Relaxed point defects in HgCd4S5 (R3m)

Each is one defect in a periodic cell, named by the atoms that it adds and removes. Nearby atoms may have rearranged, and its site needn't be the most stable one. Unless it was free, the lattice is the bulk crystal's, which may come from another functional.

S in place of one Hg atom (Cd28Hg6S36, charge +2), relaxed in r2SCAN+rVV10:
70
Lattice="-8.2884 -7.1779 0 2.0721 -10.7669 0 0 -2.3926 16.8995" pbc="T T T"
Hg -4.133 -7.123 0.036
Hg -5.833 -10.815 0.143
Hg -2.228 -10.973 0.154
Hg 0.069 -6.787 0.218
Hg -2.476 -3.738 0.167
S -4.18 -14.358 2.511
S 1.988 -10.809 2.529
S -4.194 -7.163 2.538
S -6.272 -10.766 2.564
S -2.107 -10.78 2.604
S -0.024 -7.239 2.615
S -2.089 -3.602 2.589
Cd -6.199 -15.625 3.401
Cd -4.201 -11.993 3.434
Cd -2.161 -8.375 3.413
Cd -6.282 -8.347 3.382
Cd -4.2 -4.783 3.432
Cd -0.029 -4.834 3.432
Cd -0.024 -11.972 3.463
S -6.232 -15.563 5.913
S -4.166 -11.969 5.931
S -6.218 -8.373 5.899
S -2.081 -8.377 5.918
S -4.165 -4.785 5.934
S -0.006 -4.771 5.929
S -0.019 -11.966 5.967
Cd -2.08 -5.983 6.739
Cd -4.163 -16.758 6.763
Cd -6.236 -13.176 6.76
Cd -2.097 -13.165 6.776
Cd -4.151 -9.572 6.757
Cd -0.013 -9.567 6.783
Cd 0.007 -2.378 6.768
S -4.138 -16.754 9.287
S -6.212 -13.165 9.286
S -2.07 -13.142 9.302
S -4.113 -9.584 9.287
S 0.004 -9.547 9.316
S -2.049 -5.978 9.264
S 0.023 -2.385 9.298
Cd -4.12 -7.181 10.041
Cd -2.064 -3.587 10.041
Cd -6.214 -17.937 10.091
Cd -4.136 -14.361 10.076
Cd -6.19 -10.774 10.072
Cd -2.045 -10.765 10.143
Cd 0.009 -7.158 10.127
S -6.19 -17.919 12.649
S -4.121 -14.354 12.622
S -6.145 -10.755 12.629
S -4.07 -7.169 12.585
S -2.071 -3.586 12.603
S -1.99 -10.765 12.71
S 0.025 -7.092 12.692
Cd -6.149 -8.338 13.338
Cd -2.057 -15.567 13.385
Cd -6.202 -15.52 13.395
Cd -4.086 -11.98 13.411
Cd 0.081 -12 13.409
Cd -2.024 -8.353 13.422
Cd 0.035 -4.677 13.362
S -2.169 -15.588 15.935
S -6.156 -8.407 15.87
S -6.206 -15.48 15.957
S -4.011 -11.9 15.968
S -2.023 -8.365 15.98
S 0.257 -12.234 16.095
S -0.097 -4.385 16.068
S 1.939 -13.236 16.687
Hg -4.273 -16.899 16.897

S in place of one Hg atom (Cd28Hg6S36, charge +1, atomic moments summing to 0.7 μB), relaxed in r2SCAN+rVV10:
70
Lattice="-8.2884 -7.1779 0 2.0721 -10.7669 0 0 -2.3926 16.8995" pbc="T T T"
Hg -4.224 -14.541 0.035
Hg -2.182 -10.896 0.121
Hg -5.833 -10.845 0.14
Hg -4.152 -7.066 0.06
Hg -2.361 -3.632 0.108
Hg 0.047 -6.73 0.233
S -6.219 -17.935 2.539
S -4.166 -14.328 2.55
S -2.079 -10.791 2.602
S -6.261 -10.745 2.572
S -4.142 -7.164 2.572
S 0.008 -7.217 2.628
S -2.085 -3.572 2.583
Cd -6.169 -15.622 3.425
Cd -4.183 -11.961 3.43
Cd 0.065 -11.921 3.429
Cd -2.114 -8.396 3.402
Cd -6.259 -8.314 3.393
Cd -4.178 -4.77 3.407
Cd -0.033 -4.801 3.424
S -6.223 -15.537 5.948
S -4.161 -11.954 5.937
S -6.195 -8.372 5.922
S -2.059 -8.382 5.919
S -4.16 -4.783 5.924
S -0.003 -4.76 5.931
S -0.016 -11.967 5.951
Cd -2.077 -5.984 6.719
Cd -4.157 -16.753 6.763
Cd -6.23 -13.151 6.773
Cd -2.092 -13.163 6.756
Cd -4.131 -9.564 6.771
Cd 0.006 -9.577 6.779
Cd 0.011 -2.362 6.758
S -2.049 -5.989 9.245
S -4.13 -16.741 9.293
S -6.206 -13.143 9.3
S -2.079 -13.136 9.283
S -4.116 -9.571 9.299
S 0.016 -9.566 9.314
S 0.024 -2.378 9.29
Cd -2.069 -3.591 10.007
Cd -6.194 -17.938 10.12
Cd -4.135 -14.351 10.099
Cd -6.194 -10.752 10.109
Cd -2.051 -10.761 10.14
Cd -4.119 -7.17 10.074
Cd 0.015 -7.17 10.101
S -2.084 -3.604 12.546
S -4.122 -14.353 12.638
S -4.077 -7.164 12.606
S -6.165 -17.939 12.666
S -2.027 -10.765 12.693
S -6.167 -10.731 12.651
S 0.032 -7.138 12.651
Cd 0.019 -4.72 13.334
Cd -2.049 -15.557 13.439
Cd -6.196 -15.538 13.422
Cd -4.12 -11.976 13.445
Cd 0.062 -12.002 13.351
Cd -2.026 -8.357 13.44
Cd -6.127 -8.331 13.478
S -0.266 -4.641 15.938
S -2.212 -15.577 15.97
S -6.192 -15.51 15.981
S 0.073 -12.338 15.953
S -4.052 -11.874 15.992
S -6.181 -8.428 15.973
S -2.025 -8.354 15.992
S -0.375 -2.679 16.523

S in place of one Cd atom (Cd27Hg7S36, charge +1, atomic moments summing to 0.7 μB), relaxed in r2SCAN+rVV10:
70
Lattice="-8.2884 -7.1779 0 2.0721 -10.7669 0 0 -2.3926 16.8995" pbc="T T T"
Hg -6.201 -10.468 0.028
Hg -4.269 -7.252 0.016
Hg -0.295 -7.314 0.014
Hg -2.049 -3.551 0.031
Hg -3.737 -14.583 0.063
Hg -2.074 -10.755 0.078
Hg 1.968 -10.662 0.115
S -4.162 -14.345 2.514
S -6.227 -10.802 2.512
S -4.157 -7.179 2.546
S 0.013 -7.163 2.503
S -6.209 -17.953 2.604
S -2.063 -10.742 2.582
S -2.102 -3.583 2.56
Cd -6.226 -15.552 3.386
Cd -4.135 -11.954 3.379
Cd -0.005 -11.969 3.421
Cd -6.199 -8.413 3.395
Cd -2.063 -8.338 3.404
Cd -4.164 -4.794 3.418
Cd -0.031 -4.782 3.382
S -6.204 -15.544 5.904
S -4.147 -11.981 5.899
S 0.009 -11.952 5.933
S -6.204 -8.391 5.907
S -2.058 -8.373 5.923
S -4.113 -4.8 5.932
S 0.007 -4.806 5.902
Cd -4.134 -16.761 6.727
Cd -2.066 -13.164 6.739
Cd -4.131 -9.589 6.74
Cd 0.009 -2.41 6.728
Cd -6.214 -13.166 6.778
Cd 0.02 -9.558 6.77
Cd -2.044 -5.996 6.805
S -4.104 -16.764 9.243
S 0.036 -2.417 9.248
S -6.172 -13.183 9.312
S -2.025 -13.169 9.26
S -4.12 -9.594 9.266
S 0.046 -9.582 9.304
S -1.992 -6.028 9.349
Cd -6.154 -17.976 10.105
Cd -4.075 -14.387 10.116
Cd -6.196 -10.779 10.101
Cd -2.044 -10.781 10.082
Cd -4.122 -7.202 10.076
Cd -2.031 -3.6 10.083
Cd 0.094 -7.226 10.154
S -6.182 -17.977 12.597
S -4.105 -14.409 12.605
S -6.118 -10.783 12.639
S -2.015 -10.778 12.62
S -4.117 -7.188 12.617
S -2.035 -3.63 12.62
S -0.057 -7.139 12.873
Cd -2.069 -15.557 13.407
Cd -4.059 -12.066 13.374
Cd 0.078 -11.981 13.37
Cd -6.215 -8.358 13.394
Cd 0.076 -4.599 13.537
Cd -2.207 -8.486 13.556
S -6.674 -15.312 13.755
S -6.631 -15.327 15.744
S -4.098 -11.982 15.94
S -0.042 -11.973 15.931
S -2.045 -15.49 15.965
S -6.305 -8.407 15.96
S -0.044 -4.678 16.048
S -2.222 -8.332 16.062

Hg in place of one S atom (Cd28Hg8S34, charge -2), relaxed in r2SCAN+rVV10:
70
Lattice="-8.2884 -7.1779 0 2.0721 -10.7669 0 0 -2.3926 16.8995" pbc="T T T"
Hg -6.133 -11.611 0.137
Hg -0.126 -5.975 0.361
S -6.22 -17.922 2.472
S -4.163 -7.188 2.481
S -2.017 -3.589 2.527
S -2.097 -10.793 2.561
S -4.105 -14.371 2.651
S -6.192 -10.73 2.731
S -0.052 -7.193 2.723
Cd -6.201 -15.555 3.33
Cd 0.024 -11.95 3.294
Cd -6.237 -8.316 3.347
Cd -4.093 -4.807 3.284
Cd -4.15 -11.996 3.448
Cd -2.148 -8.407 3.355
Cd 0.032 -4.769 3.469
S -6.22 -15.555 5.919
S 0.021 -11.947 5.872
S -2.116 -8.383 5.93
S -6.203 -8.335 5.924
S -4.098 -4.77 5.877
S -4.112 -11.964 6.011
S 0.002 -4.808 6.007
Cd -4.108 -16.699 6.693
Cd -2.014 -13.168 6.744
Cd -0.023 -9.559 6.701
Cd 0.019 -2.387 6.675
Cd -6.192 -13.178 6.767
Cd -4.172 -9.565 6.788
Cd -2.088 -6 6.761
S -4.101 -16.716 9.234
S -0.005 -9.556 9.248
S 0.041 -2.481 9.205
S -6.188 -13.16 9.315
S -1.993 -13.134 9.289
S -4.124 -9.572 9.328
S -2.093 -5.969 9.295
Cd -6.187 -18.006 9.875
Cd -4.073 -14.327 10.089
Cd -0.011 -7.16 10.09
Cd -6.187 -10.769 10.192
Cd -2.044 -10.756 10.188
Cd -4.15 -7.176 10.164
Cd -2.019 -3.589 10.18
S -6.16 -18.109 12.365
S -4.058 -14.334 12.618
S -0.016 -7.129 12.615
S -2.044 -10.783 12.711
S -6.164 -10.734 12.707
S -4.097 -7.184 12.671
S -1.993 -3.573 12.694
Cd -6.166 -15.609 13.03
Cd -1.995 -15.567 13.534
Cd -4.124 -11.964 13.618
Cd 0.073 -11.937 13.589
Cd -2.011 -8.387 13.62
Cd -6.195 -8.317 13.6
Cd 0.07 -4.766 13.631
Hg -6.747 -16.763 15.357
S -1.963 -15.439 16.024
S -4.363 -12.187 16.115
S -0.009 -11.771 16.125
S -2.423 -8.345 16.081
S -6.28 -8.12 16.103
S 0.284 -4.827 16.126
Hg -4.481 -9.761 16.738
Hg -0.04 -2.415 16.671
Hg -1.965 -5.83 16.774
Hg -4.368 -16.162 16.877
Hg -2.068 -13.025 16.852

Hg in place of one S atom (Cd28Hg8S34, charge -4), relaxed in r2SCAN+rVV10:
70
Lattice="-8.2884 -7.1779 0 2.0721 -10.7669 0 0 -2.3926 16.8995" pbc="T T T"
Hg -3.87 -6.967 0.021
Hg -5.184 -12.634 0.751
S -2.102 -10.763 2.533
S -0.009 -7.143 2.534
S -2.024 -3.562 2.532
S -6.241 -17.839 2.564
S -4.118 -7.128 2.616
S -4.09 -14.321 2.823
S -6.201 -10.681 2.774
Cd -0.006 -11.935 3.262
Cd -2.019 -8.368 3.284
Cd -6.246 -8.287 3.303
Cd 0.035 -4.785 3.337
Cd -6.238 -15.446 3.374
Cd -4.067 -4.734 3.371
Cd -4.122 -11.888 3.551
S 0.012 -11.958 5.863
S -2.1 -8.38 5.895
S -6.23 -8.318 5.923
S -0.02 -4.794 5.943
S -6.24 -15.558 5.967
S -4.116 -4.789 5.973
S -4.119 -11.939 6.106
Cd -6.235 -13.163 6.735
Cd -0.036 -9.582 6.705
Cd 0.008 -2.391 6.695
Cd -4.14 -16.713 6.761
Cd -2.01 -13.168 6.753
Cd -4.176 -9.51 6.768
Cd -2.061 -6.012 6.76
S -0.046 -9.582 9.234
S -0.036 -2.435 9.237
S -4.177 -16.762 9.298
S -6.242 -13.19 9.272
S -2.033 -13.145 9.283
S -4.179 -9.561 9.306
S -2.125 -5.985 9.294
Cd -6.275 -17.985 10.091
Cd -4.123 -14.343 10.095
Cd -6.251 -10.797 10.116
Cd -0.045 -7.196 10.111
Cd -2.099 -10.76 10.157
Cd -4.181 -7.179 10.198
Cd -2.081 -3.609 10.209
S -6.322 -18.019 12.569
S -4.095 -14.332 12.566
S -6.266 -10.851 12.607
S -2.09 -10.776 12.649
S -0.079 -7.222 12.586
S -4.2 -7.244 12.695
S -2.115 -3.657 12.707
Cd -6.314 -8.474 13.525
Cd -2.149 -15.602 13.623
Cd -6.239 -15.55 13.63
Cd -4.151 -11.976 13.601
Cd -0.049 -12.016 13.625
Cd -2.105 -8.403 13.613
Cd -0.035 -4.858 13.631
Hg -4.785 -16.963 15.525
Hg -6.283 -13.544 15.532
S -6.183 -8.739 16.038
S -2.229 -15.842 16.128
S -0.319 -11.965 16.099
S -4.144 -11.76 16.092
S -1.776 -8.36 16.086
S 0.03 -4.622 16.141
Hg 0.763 -9.325 16.501
Hg -2.356 -13.427 16.708
Hg -2.026 -5.901 16.709
Hg 1.83 -12.952 16.812

Hg in place of one S atom (Cd28Hg8S34, charge +1, atomic moments summing to 0.6 μB), relaxed in r2SCAN+rVV10:
70
Lattice="-8.2884 -7.1779 0 2.0721 -10.7669 0 0 -2.3926 16.8995" pbc="T T T"
Hg -1.98 -10.801 0.037
Hg -2.049 -3.635 0.048
Hg 2.049 -10.761 0.052
Hg -6.226 -10.307 0.171
Hg -0.37 -7.293 0.17
S -4.126 -14.367 2.533
S -4.131 -7.195 2.537
S -6.204 -17.969 2.574
S -6.192 -10.781 2.604
S -2.051 -10.746 2.561
S 0.033 -7.176 2.613
S -2.078 -3.592 2.571
Cd -6.16 -15.58 3.398
Cd -4.088 -11.999 3.387
Cd 0.001 -11.967 3.405
Cd -6.191 -8.361 3.437
Cd -2.075 -8.372 3.429
Cd -4.146 -4.809 3.394
Cd -0.016 -4.765 3.41
S -6.214 -15.553 5.921
S -4.144 -11.96 5.912
S 0 -11.958 5.927
S -6.214 -8.368 5.948
S -2.067 -8.369 5.943
S -4.144 -4.788 5.921
S 0.008 -4.787 5.928
Cd -2.073 -13.162 6.739
Cd -0.004 -2.395 6.748
Cd -4.141 -16.739 6.765
Cd -6.206 -13.163 6.753
Cd -4.138 -9.576 6.754
Cd 0.008 -9.571 6.763
Cd -2.071 -5.972 6.754
S -4.153 -16.743 9.298
S -6.214 -13.169 9.288
S -2.058 -13.146 9.27
S -4.141 -9.569 9.281
S 0.008 -9.561 9.298
S -2.093 -5.968 9.282
S 0.002 -2.412 9.276
Cd -6.216 -17.977 10.073
Cd -4.117 -14.342 10.074
Cd -6.207 -10.774 10.085
Cd -2.069 -10.76 10.094
Cd -4.152 -7.182 10.1
Cd -0.025 -7.158 10.074
Cd -2.075 -3.584 10.109
S -6.216 -17.992 12.636
S -4.1 -14.35 12.636
S -6.211 -10.757 12.621
S -2.086 -10.784 12.632
S -4.137 -7.179 12.634
S -0.041 -7.152 12.636
S -2.062 -3.58 12.641
Cd -6.217 -15.558 13.033
Cd -2.031 -15.575 13.477
Cd -4.168 -11.954 13.458
Cd -0.031 -11.968 13.468
Cd -6.183 -8.38 13.48
Cd -2.088 -8.409 13.453
Cd 0.019 -4.751 13.456
Hg -6.349 -15.458 15.989
S -1.97 -15.528 15.997
S -4.084 -12.046 15.994
S 0.038 -11.913 16.002
S -6.252 -8.417 16.001
S -2.177 -8.382 15.988
S -0.03 -4.766 15.994
Hg -4.026 -16.773 16.85
Hg -4.232 -9.637 16.892

Hg in place of one S atom (Cd28Hg8S34, charge -1, atomic moments summing to 0.6 μB), loosely relaxed in r2SCAN+rVV10:
70
Lattice="-8.2884 -7.1779 0 2.0721 -10.7669 0 0 -2.3926 16.8995" pbc="T T T"
Hg -6.234 -11.422 0.016
Hg -1.952 -10.476 0.001
Hg -4.073 -13.838 0.132
Hg 0.03 -5.995 0.237
S -6.221 -17.89 2.479
S -4.16 -7.166 2.531
S -2.035 -3.563 2.505
S -6.205 -10.693 2.647
S -2.079 -10.738 2.559
S -0.034 -7.137 2.621
S -4.118 -14.302 2.674
Cd -6.234 -15.521 3.331
Cd 0.025 -11.932 3.308
Cd -4.087 -4.773 3.32
Cd -4.161 -11.89 3.448
Cd -6.249 -8.304 3.377
Cd -2.098 -8.347 3.373
Cd 0.032 -4.735 3.442
S -6.215 -15.541 5.902
S 0.017 -11.935 5.871
S -2.095 -8.368 5.929
S -6.21 -8.336 5.934
S -4.113 -4.762 5.887
S -4.127 -11.947 5.991
S -0.005 -4.79 5.974
Cd -4.118 -16.702 6.712
Cd -2.028 -13.147 6.734
Cd -0.005 -9.549 6.722
Cd 0.007 -2.38 6.696
Cd -6.208 -13.165 6.761
Cd -4.159 -9.549 6.783
Cd -2.085 -5.985 6.764
S 0.02 -2.479 9.221
S -4.119 -16.74 9.251
S -6.219 -13.182 9.307
S -2.028 -13.148 9.276
S -4.139 -9.583 9.322
S -0.014 -9.57 9.266
S -2.1 -5.988 9.299
Cd -6.203 -18.012 9.917
Cd -4.103 -14.345 10.073
Cd -0.029 -7.179 10.12
Cd -2.051 -3.599 10.148
Cd -6.202 -10.791 10.163
Cd -2.063 -10.774 10.171
Cd -4.157 -7.195 10.161
S -6.209 -18.127 12.422
S -4.124 -14.371 12.61
S -6.209 -10.783 12.687
S -2.093 -10.816 12.703
S -4.135 -7.214 12.684
S -0.053 -7.178 12.662
S -2.054 -3.602 12.669
Cd -6.228 -15.645 13.049
Cd -2.058 -15.589 13.492
Cd -4.172 -12.005 13.579
Cd 0.011 -11.986 13.569
Cd -6.218 -8.386 13.584
Cd -2.073 -8.433 13.608
Cd 0.011 -4.781 13.592
Hg -6.274 -16.849 15.48
S -1.941 -15.303 15.991
S -4.32 -12.256 16.098
S 0.063 -11.631 16.077
S -2.31 -8.462 16.112
S -6.191 -8.25 16.099
S 0.104 -4.793 16.09
Hg 2.032 -13.155 16.734
Hg -2.082 -5.959 16.776
Hg -4.419 -9.848 16.857

Hg in place of one S atom (Cd28Hg8S34, charge -3, atomic moments summing to 0.7 μB), relaxed in r2SCAN+rVV10:
70
Lattice="-8.2884 -7.1779 0 2.0721 -10.7669 0 0 -2.3926 16.8995" pbc="T T T"
Hg -4.085 -7.344 0.001
Hg -5.511 -12.808 0.935
S -2.053 -10.75 2.519
S -2.006 -3.584 2.525
S -6.201 -17.864 2.557
S -4.102 -7.17 2.599
S 0.005 -7.169 2.559
S -6.159 -10.706 2.739
S -4.066 -14.312 2.827
Cd 0.03 -11.949 3.259
Cd -2.013 -8.375 3.349
Cd -4.051 -4.773 3.349
Cd -6.207 -15.479 3.393
Cd -6.219 -8.307 3.355
Cd 0.06 -4.794 3.353
Cd -4.059 -11.877 3.558
S 0.028 -11.962 5.849
S -2.089 -8.384 5.93
S -6.213 -8.331 5.944
S -4.107 -4.792 5.942
S -0.008 -4.791 5.938
S -6.234 -15.558 5.974
S -4.104 -11.928 6.101
Cd -4.126 -16.711 6.745
Cd -6.219 -13.157 6.732
Cd -2 -13.172 6.732
Cd -0.022 -9.596 6.72
Cd 0.014 -2.394 6.703
Cd -4.162 -9.513 6.812
Cd -2.057 -6 6.757
S -0.01 -2.433 9.242
S -4.159 -16.753 9.279
S -6.244 -13.168 9.272
S -2.026 -13.138 9.264
S -4.17 -9.559 9.347
S -0.041 -9.598 9.251
S -2.124 -5.976 9.286
Cd -4.12 -14.333 10.046
Cd -6.245 -17.98 10.06
Cd -0.044 -7.197 10.07
Cd -6.241 -10.792 10.162
Cd -2.094 -10.772 10.178
Cd -4.174 -7.165 10.198
Cd -2.07 -3.597 10.171
S -4.102 -14.319 12.525
S -6.278 -18.009 12.55
S -0.102 -7.218 12.553
S -6.272 -10.814 12.669
S -2.114 -10.788 12.686
S -4.203 -7.188 12.701
S -2.094 -3.614 12.677
Cd -6.227 -15.563 13.467
Cd -2.121 -15.539 13.588
Cd -4.182 -11.998 13.596
Cd -0.022 -11.988 13.563
Cd -6.29 -8.427 13.57
Cd -2.125 -8.389 13.572
Cd -0.052 -4.856 13.606
Hg -4.728 -16.658 15.522
Hg -6.53 -13.752 15.543
S -2.186 -15.587 16.103
S -4.261 -12.098 16.101
S -0.019 -11.794 16.065
S -6.114 -8.454 16.087
S -2.04 -8.46 16.077
S -0.109 -4.702 16.132
Hg 0.493 -9.181 16.546
Hg -2.046 -13.16 16.725
Hg -6.225 -20.241 16.808
Hg -2.18 -6.036 16.767

Cd in place of one S atom (Cd29Hg7S34, charge +4), relaxed in r2SCAN+rVV10:
70
Lattice="-8.2884 -7.1779 0 2.0721 -10.7669 0 0 -2.3926 16.8995" pbc="T T T"
Hg -2.072 -3.638 0.062
Hg -3.657 -14.228 0.195
Hg -2.329 -10.903 0.18
Hg -6.133 -10.443 0.16
Hg -3.94 -7.442 0.172
Hg -0.364 -6.831 0.214
Hg -0.127 -0.507 0.21
S -2.078 -3.569 2.527
S -6.218 -17.936 2.58
S -4.152 -14.343 2.571
S -6.22 -10.768 2.576
S -2.06 -10.734 2.592
S -4.179 -7.167 2.581
S -0.001 -7.173 2.587
Cd -6.215 -15.547 3.394
Cd -0.001 -11.971 3.441
Cd -4.132 -11.943 3.426
Cd -2.099 -8.337 3.442
Cd -4.131 -4.764 3.407
Cd -0.028 -4.766 3.411
Cd -6.23 -8.389 3.466
S -6.216 -15.561 5.89
S -4.151 -11.958 5.906
S 0.009 -11.949 5.931
S -2.1 -8.355 5.923
S -4.115 -4.765 5.894
S -0.005 -4.803 5.896
S -6.233 -8.356 5.952
Cd -4.106 -16.707 6.685
Cd -6.215 -13.167 6.686
Cd -2.076 -13.145 6.697
Cd -4.158 -9.576 6.713
Cd -0.03 -9.541 6.688
Cd -2.071 -5.972 6.745
Cd -0.004 -2.436 6.699
S -4.104 -16.725 9.242
S -2.113 -13.175 9.22
S -6.221 -13.112 9.211
S -4.107 -9.588 9.235
S -0.024 -9.533 9.247
S -2.073 -5.976 9.266
S -0.012 -2.43 9.257
Cd -6.21 -17.943 9.484
Cd -4.199 -14.332 9.983
Cd -2.052 -10.815 9.987
Cd -6.177 -10.732 9.995
Cd -4.125 -7.218 9.973
Cd 0.031 -7.132 9.974
Cd -2.128 -3.581 9.972
S -4.126 -14.395 12.543
S -0.031 -14.338 12.528
S -2.07 -10.74 12.547
S -4.114 -7.203 12.531
S 0.027 -7.155 12.532
S -6.269 -10.768 12.555
Cd -4.161 -11.972 13.227
Cd -2.069 -15.614 13.314
Cd -1.997 -8.354 13.331
Cd -0.07 -4.753 13.332
Cd -6.207 -14.914 13.728
Cd -0.563 -12.274 13.728
Cd -5.644 -8.698 13.719
Cd -6.201 -17.952 15.766
S -1.916 -15.461 15.845
S -4.113 -12.002 15.818
S -2.255 -8.34 15.857
S 0.018 -4.981 15.858
S -6.206 -15.518 16.122
S -0.039 -11.964 16.121
S -6.18 -8.434 16.12

Cd in place of one S atom (Cd29Hg7S34, charge -2), loosely relaxed in r2SCAN+rVV10:
70
Lattice="-8.2884 -7.1779 0 2.0721 -10.7669 0 0 -2.3926 16.8995" pbc="T T T"
Hg -6.505 -11.233 0.025
Cd -6.176 -13.666 1.136
S -6.209 -17.951 2.521
S -2.07 -10.787 2.501
S -4.12 -7.21 2.548
S -2.065 -3.616 2.513
S -4.239 -14.382 2.735
S 0.115 -7.202 2.653
S -6.216 -10.719 2.787
Cd 0.009 -11.984 3.288
Cd -2.031 -8.406 3.29
Cd -4.142 -4.809 3.265
Cd -4.111 -11.945 3.444
Cd -6.212 -8.313 3.419
Cd -0.024 -4.791 3.442
Cd -6.228 -15.716 3.661
S 0.006 -11.967 5.871
S -2.077 -8.376 5.879
S -4.144 -4.777 5.863
S -4.106 -11.943 6.004
S -6.204 -8.341 5.983
S -0.026 -4.789 5.992
S -6.231 -15.582 6.163
Cd -2.114 -5.997 6.74
Cd 0.003 -2.38 6.734
Cd -4.076 -16.736 6.821
Cd -2.033 -13.182 6.757
Cd -6.205 -13.122 6.761
Cd -0.076 -9.618 6.795
Cd -4.13 -9.545 6.793
S -4.119 -16.735 9.344
S -6.206 -13.12 9.299
S -2.037 -13.139 9.293
S -4.13 -9.556 9.335
S -0.036 -9.571 9.322
S -2.126 -5.954 9.271
S 0.012 -2.42 9.263
Cd -6.22 -17.965 10.06
Cd -4.129 -14.318 10.113
Cd -0.025 -7.132 10.057
Cd -2.08 -10.775 10.227
Cd -6.207 -10.744 10.193
Cd -4.138 -7.177 10.221
Cd -2.053 -3.579 10.174
S -0.012 -7.142 12.547
S -6.175 -18.065 12.553
S -4.117 -14.343 12.622
S 0.046 -14.302 12.69
S -6.196 -10.766 12.709
S -2.075 -10.78 12.743
S -4.129 -7.163 12.73
Cd -6.161 -15.641 13.429
Cd -2.017 -15.508 13.546
Cd -4.149 -11.988 13.607
Cd 0.049 -11.917 13.645
Cd -6.199 -8.386 13.639
Cd -2.042 -8.353 13.601
Cd 0.015 -4.814 13.56
Hg 0.447 -8.733 15.542
Hg -4.574 -16.346 15.755
S -2.007 -15.429 16.061
S -4.328 -12.257 16.107
S -2.175 -8.563 16.144
S -0.035 -4.793 16.086
S 0.073 -11.62 16.154
S -6.172 -8.306 16.157
Hg 2.046 -13.112 16.704
Hg -1.938 -12.987 16.734
Hg -4.3 -9.838 16.807
Hg -2.188 -6.144 16.759

Cd in place of one S atom (Cd29Hg7S34, charge -4), relaxed in r2SCAN+rVV10:
70
Lattice="-8.2884 -7.1779 0 2.0721 -10.7669 0 0 -2.3926 16.8995" pbc="T T T"
Hg 1.133 -7.539 0.486
Hg -5.176 -11.934 0.569
S -6.235 -17.878 2.517
S -2.117 -10.799 2.498
S -4.135 -7.14 2.494
S -2.051 -3.564 2.484
S -4.115 -14.36 2.575
S -6.215 -10.703 2.968
S -0.085 -7.192 2.99
Cd -0.005 -11.937 3.244
Cd -2.186 -8.45 3.348
Cd -6.222 -8.263 3.292
Cd -4.13 -4.751 3.276
Cd -6.147 -15.506 3.413
Cd -0.034 -4.745 3.402
Cd -4.11 -12.033 3.479
S 0.016 -11.947 5.847
S -6.216 -8.299 5.929
S -4.12 -4.77 5.891
S -6.194 -15.564 6
S -4.098 -11.971 6.048
S -2.142 -8.409 5.954
S -0.034 -4.765 6.005
Cd -1.995 -13.171 6.745
Cd -6.227 -13.149 6.697
Cd -0.025 -9.566 6.672
Cd -2.092 -6.012 6.714
Cd 0.017 -2.354 6.694
Cd -4.092 -16.709 6.783
Cd -4.212 -9.564 6.774
S -6.209 -13.144 9.243
S -0.024 -9.567 9.216
S -0.023 -2.41 9.237
S -4.151 -16.733 9.317
S -2.014 -13.133 9.278
S -4.168 -9.562 9.314
S -2.136 -5.963 9.252
Cd -0.029 -7.154 10.013
Cd -6.253 -17.962 10.074
Cd -4.114 -14.31 10.089
Cd -6.248 -10.77 10.132
Cd -2.072 -10.744 10.145
Cd -4.16 -7.176 10.187
Cd -2.058 -3.604 10.192
S -0.036 -7.125 12.496
S -6.277 -17.994 12.554
S -4.108 -14.277 12.571
S -6.254 -10.752 12.624
S -2.069 -10.723 12.645
S -4.158 -7.188 12.684
S -2.099 -3.615 12.695
Cd -6.222 -15.516 13.48
Cd -2.132 -15.553 13.614
Cd -0.024 -11.959 13.602
Cd -4.153 -11.91 13.56
Cd -6.268 -8.374 13.582
Cd -2.041 -8.329 13.586
Cd -0.003 -4.793 13.604
Hg -4.946 -16.624 15.642
Cd 0.851 -7.506 15.881
S -4.323 -11.874 16.019
S -2.244 -15.789 16.109
S -0.188 -12.099 16.069
S -6.079 -8.393 16.079
S -1.708 -8.322 16.062
S 0.252 -4.831 16.095
Hg -2.325 -13.319 16.622
Hg -6.201 -20.285 16.685
Hg -3.853 -9.482 16.674
Hg -2.032 -5.758 16.668

Cd in place of one S atom (Cd29Hg7S34, charge +1, atomic moments summing to 0.6 μB), relaxed in r2SCAN+rVV10:
70
Lattice="-8.2884 -7.1779 0 2.0721 -10.7669 0 0 -2.3926 16.8995" pbc="T T T"
Hg -1.981 -10.798 0.034
Hg -4.255 -7.271 0.016
Hg 2.039 -10.725 0.052
Hg -0.299 -7.198 0.13
Hg -2.047 -3.655 0.051
Hg -6.265 -10.351 0.173
S -4.115 -14.376 2.488
S -4.13 -7.2 2.549
S -6.201 -17.965 2.573
S -6.191 -10.782 2.615
S -2.053 -10.757 2.559
S 0.028 -7.188 2.607
S -2.066 -3.596 2.571
Cd -6.149 -15.567 3.386
Cd -4.087 -12.021 3.378
Cd 0.006 -11.968 3.401
Cd -6.195 -8.36 3.443
Cd -2.072 -8.384 3.428
Cd -4.145 -4.804 3.383
Cd -0.011 -4.784 3.414
S -6.211 -15.553 5.913
S -4.144 -11.966 5.905
S 0.002 -11.959 5.924
S -2.066 -8.372 5.943
S -4.142 -4.788 5.913
S 0.009 -4.79 5.932
S -6.213 -8.37 5.954
Cd -2.071 -13.163 6.736
Cd -0.004 -2.398 6.747
Cd -4.139 -16.737 6.762
Cd -6.205 -13.168 6.756
Cd -4.136 -9.583 6.752
Cd 0.012 -9.57 6.76
Cd -2.072 -5.975 6.754
S -4.152 -16.742 9.296
S -6.214 -13.172 9.292
S -2.053 -13.145 9.268
S -4.139 -9.572 9.282
S 0.009 -9.561 9.298
S -2.09 -5.97 9.284
S 0.005 -2.413 9.277
Cd -6.215 -17.977 10.071
Cd -4.112 -14.34 10.074
Cd -6.204 -10.775 10.087
Cd -2.066 -10.762 10.099
Cd -4.152 -7.184 10.097
Cd -0.024 -7.16 10.083
Cd -2.071 -3.585 10.109
S -6.215 -18.001 12.636
S -4.094 -14.347 12.638
S -6.21 -10.761 12.625
S -2.085 -10.785 12.639
S -4.139 -7.179 12.632
S -2.059 -3.579 12.641
S -0.033 -7.159 12.652
Cd -6.204 -15.569 13.037
Cd -2.025 -15.576 13.481
Cd -4.167 -11.952 13.47
Cd -0.031 -11.97 13.483
Cd -6.18 -8.383 13.485
Cd -2.092 -8.408 13.46
Cd 0.02 -4.752 13.462
S -1.952 -15.526 15.999
Cd -6.348 -15.426 16.023
S -4.111 -12.063 16.008
S 0.022 -11.884 16.016
S -6.245 -8.415 16.006
S -2.22 -8.392 15.991
S -0.047 -4.742 16.001
Hg -4.08 -16.725 16.772
